Relaxed structures: I41/amd Sn(101) on P63/mmc WB2(0001)

3 cells of Sn(101) on 8 of WB2(0001), with [010] along [11-20]; the film is strained by +4.4% and +3.0% in the plane and −3.4% along its normal. The learned potential PET-MAD placed the film on the substrate, for up to three pairs of terminations. DFT then relaxed up to 6 Å on each side of the interface, with the rest of the substrate held and the rest of the film rigid, and the same atoms of each slab alone.

The interface (B64Sn30W32), relaxed in r2SCAN+rVV10:
126
Lattice="-6.0117 0 0 3.0059 -10.4126 0 0 0 38.4" pbc="T T F"
B -3.005 -8.679 6.522
B 0.001 -8.679 6.522
B -1.501 -7.811 6.535
B 1.505 -7.811 6.535
B -1.502 -6.076 6.522
B 1.504 -6.076 6.522
B -3.004 -5.208 6.535
B 0.002 -5.208 6.535
B -3.005 -3.473 6.522
B 0.001 -3.473 6.522
B -4.507 -2.605 6.535
B -1.501 -2.605 6.535
B -4.508 -0.87 6.522
B -1.502 -0.87 6.522
B -6.01 -0.002 6.535
B -3.004 -0.002 6.535
W -1.5 -9.544 8.101
W 1.506 -9.544 8.101
W -3.003 -6.941 8.101
W 0.003 -6.941 8.101
W -4.506 -4.338 8.101
W -1.5 -4.338 8.101
W -3.003 -1.734 8.101
W 0.003 -1.734 8.101
B -3.006 -8.678 9.689
B 0 -8.678 9.689
B -1.503 -6.075 9.689
B 1.503 -6.075 9.689
B -3.006 -3.472 9.689
B 0 -3.472 9.689
B -4.509 -0.869 9.689
B -1.503 -0.869 9.689
B -1.503 -9.548 10.339
B 1.503 -9.548 10.339
B -3.006 -6.945 10.339
B 0 -6.945 10.339
B -4.509 -4.341 10.339
B -1.503 -4.341 10.339
B -3.006 -1.738 10.339
B 0 -1.738 10.339
W -3.006 -8.677 11.9
W 0 -8.677 11.9
W -1.503 -6.074 11.9
W 1.503 -6.074 11.9
W -3.006 -3.471 11.9
W 0 -3.471 11.9
W -4.509 -0.868 11.9
W -1.503 -0.868 11.9
B -1.503 -9.545 13.493
B 1.503 -9.545 13.493
B -1.503 -7.809 13.493
B 1.503 -7.809 13.493
B -3.006 -6.942 13.493
B 0 -6.942 13.493
B -3.006 -5.206 13.493
B 0 -5.206 13.493
B -4.509 -4.339 13.493
B -1.503 -4.339 13.493
B -4.509 -2.603 13.493
B -1.503 -2.603 13.493
B -3.006 -1.735 13.493
B 0 -1.735 13.493
B -3.006 0 13.493
B 0 0 13.493
W -3.002 -8.678 15.097
W -0.002 -8.678 15.097
W -1.502 -6.074 15.087
W 1.504 -6.071 15.093
W -3.005 -3.469 15.097
W -0.003 -3.47 15.094
W -4.504 -0.864 15.09
W -1.504 -0.86 15.09
B -1.503 -9.535 16.716
B 1.502 -9.537 16.714
B -3.007 -6.935 16.704
B 0.001 -6.937 16.699
B -4.513 -4.339 16.722
B -1.507 -4.336 16.713
B -3.008 -1.732 16.704
B -0.001 -1.73 16.703
B -3.006 -8.668 17.349
B 0.002 -8.67 17.345
B -1.503 -6.067 17.32
B 1.505 -6.07 17.338
B -3.008 -3.468 17.343
B -0.007 -3.466 17.345
B -4.508 -0.86 17.343
B -1.504 -0.857 17.34
W -2.991 -6.923 18.837
W -0.011 -6.919 18.83
W -3.004 -1.735 18.823
W -0.001 -1.721 18.821
W -1.502 -9.527 18.867
W 1.501 -9.541 18.85
W -4.523 -4.335 18.875
W -1.514 -4.343 18.85
Sn -1.466 -7.527 21.18
Sn 1.507 -6.383 21.162
Sn -3.01 -3.445 21.188
Sn -0.054 -3.369 21.165
Sn -0.031 -0.066 21.189
Sn -2.991 -0.023 21.155
Sn -2.942 -8.78 23.684
Sn -0.185 -5.338 23.693
Sn -3.096 -1.903 23.719
Sn 0.029 -9.24 24.146
Sn -3.195 -5.742 24.073
Sn -0.086 -2.306 24.15
Sn -0.079 -7.006 26.282
Sn -3.085 -3.535 26.282
Sn -0.079 -0.064 26.282
Sn -3.084 -7.426 26.903
Sn -0.079 -3.956 26.903
Sn -3.084 -0.485 26.903
Sn -0.087 -8.72 29.106
Sn -3.093 -5.25 29.106
Sn -0.087 -1.779 29.106
Sn -3.091 -9.062 29.544
Sn -0.085 -5.592 29.544
Sn -3.091 -2.121 29.544
Sn -0.085 -10.35 31.72
Sn -3.091 -6.879 31.72
Sn -0.085 -3.408 31.72
Sn -0.086 -7.387 32.019
Sn -3.091 -3.916 32.019
Sn -0.086 -0.446 32.019

The strained slab of I41/amd Sn(101) alone (Sn30), relaxed in r2SCAN+rVV10:
30
Lattice="-6.0117 0 0 3.0059 -10.4126 0 0 0 24" pbc="T T F"
Sn -3.035 -6.949 6.571
Sn -0.03 -3.478 6.571
Sn -3.036 -0.007 6.571
Sn -0.037 -7.452 6.78
Sn -3.043 -3.982 6.781
Sn -0.037 -0.511 6.781
Sn -3.032 -8.842 9.002
Sn -0.026 -5.371 9.002
Sn -3.032 -1.9 9.003
Sn -0.035 -9.114 9.476
Sn -3.041 -5.643 9.476
Sn -0.034 -2.172 9.476
Sn 2.924 -10.392 11.685
Sn -0.082 -6.921 11.685
Sn -3.088 -3.45 11.685
Sn -3.088 -7.341 12.306
Sn -0.082 -3.871 12.306
Sn -3.088 -0.4 12.306
Sn -0.091 -8.635 14.509
Sn -3.096 -5.165 14.509
Sn -0.091 -1.694 14.509
Sn -3.094 -8.977 14.947
Sn -0.088 -5.507 14.947
Sn -3.094 -2.036 14.947
Sn -0.088 -10.265 17.123
Sn -3.094 -6.794 17.123
Sn -0.088 -3.323 17.123
Sn -0.089 -7.302 17.422
Sn -3.095 -3.831 17.422
Sn -0.089 -0.36 17.422
